Relaxed surfaces of BFeO3 (R-3c)

Miller indices refer to the conventional cell with roughly a = 4.6 Å, c = 14.5 Å. A slab's termination, or an adsorbate's site, needn't be the most stable one. Unless it was free, the lattice is the bulk crystal's, which may come from another functional.

A (01-12) slab (6 B, 6 Fe and 18 O atoms), relaxed in r2SCAN:
30
Lattice="4.624 0 0 0 5.5177 0 0 0 26.7415" pbc="T T F"
O 3.462 3.72 8.304
B 0.118 3.713 8.695
O 0.923 4.857 8.897
O 0.758 2.527 9.086
Fe 2.334 3.605 9.787
Fe 0.111 0.843 9.892
O 3.029 1.712 10.461
O 3.83 4.637 10.721
O 0.984 1.234 11.582
B 2.368 1.214 11.571
O 1.346 4.003 11.622
B 4.595 4.015 11.671
O 3.022 0.692 12.66
O 3.925 3.381 12.702
Fe 0 1.643 13.371
Fe 2.312 4.402 13.371
O 0.699 5.422 14.039
O 1.602 2.594 14.081
B 0.029 4.788 15.071
O 3.278 4.8 15.12
B 2.256 2.071 15.171
O 3.639 2.051 15.159
O 0.794 4.166 16.02
O 1.595 1.573 16.28
Fe 4.513 2.442 16.85
Fe 2.29 5.198 16.955
O 3.866 0.759 17.655
O 3.701 3.946 17.844
B 4.506 5.09 18.047
O 1.162 5.083 18.437

A (10-10) slab (16 B, 16 Fe and 48 O atoms), relaxed in r2SCAN:
80
Lattice="4.624 0 0 0 14.4867 0 0 0 23.7678" pbc="T T F"
O 3.755 3.074 7.038
O 0.869 10.318 7.038
O 1.198 1.776 7.121
O 3.426 9.019 7.122
O 1.633 5.537 7.283
O 2.991 12.781 7.283
B 4.534 1.967 7.431
B 0.09 9.21 7.431
Fe 4.606 4.713 7.507
Fe 0.017 11.956 7.507
O 3.861 1.161 8.352
B 2.258 5.933 8.421
O 3.643 6.099 8.407
O 0.763 8.404 8.352
B 2.366 13.176 8.421
O 0.981 13.342 8.407
Fe 2.307 2.372 8.507
Fe 2.317 9.616 8.507
O 0.788 3.644 8.906
O 3.835 10.887 8.906
O 1.607 6.071 9.646
O 3.017 13.314 9.646
Fe 4.616 0.035 9.82
Fe 0.008 7.279 9.82
O 3.259 3.673 9.857
O 1.365 10.917 9.857
O 1.599 1.21 10.036
B 4.619 3.622 10.022
O 3.025 8.453 10.036
B 0.005 10.865 10.022
B 2.293 1.198 11.233
O 3.672 1.201 11.218
O 0.65 3.624 11.214
Fe 2.284 4.877 11.163
O 0.952 8.445 11.218
B 2.331 8.442 11.233
O 3.974 10.867 11.214
Fe 2.34 12.12 11.164
O 3.931 6.057 11.327
O 0.693 13.3 11.328
O 1.619 1.186 12.44
O 3.005 8.43 12.44
O 1.36 6.042 12.55
B 4.605 6.045 12.535
B 0.019 13.288 12.535
O 3.264 13.285 12.55
Fe 4.596 2.367 12.604
O 2.962 3.619 12.553
Fe 0.028 9.61 12.604
O 1.662 10.863 12.554
B 2.307 3.622 13.746
O 3.911 6.033 13.732
B 2.317 10.865 13.746
O 0.713 13.277 13.732
O 0.947 3.57 13.911
Fe 2.304 7.208 13.948
O 3.677 10.813 13.911
Fe 2.32 14.451 13.948
O 3.919 1.173 14.122
O 0.705 8.416 14.122
O 3.101 3.6 14.861
O 1.524 10.843 14.862
B 4.57 1.311 15.346
Fe 4.619 4.871 15.26
B 0.054 8.554 15.347
Fe 0.005 12.114 15.26
O 1.331 1.145 15.36
O 1.549 6.083 15.416
O 3.293 8.388 15.36
O 3.075 13.326 15.416
Fe 2.295 2.53 16.261
B 2.222 5.277 16.337
Fe 2.33 9.773 16.261
B 2.402 12.52 16.337
O 3.945 1.706 16.485
O 0.679 8.949 16.485
O 3.51 5.467 16.646
O 1.114 12.71 16.646
O 1.443 4.169 16.73
O 3.181 11.412 16.73
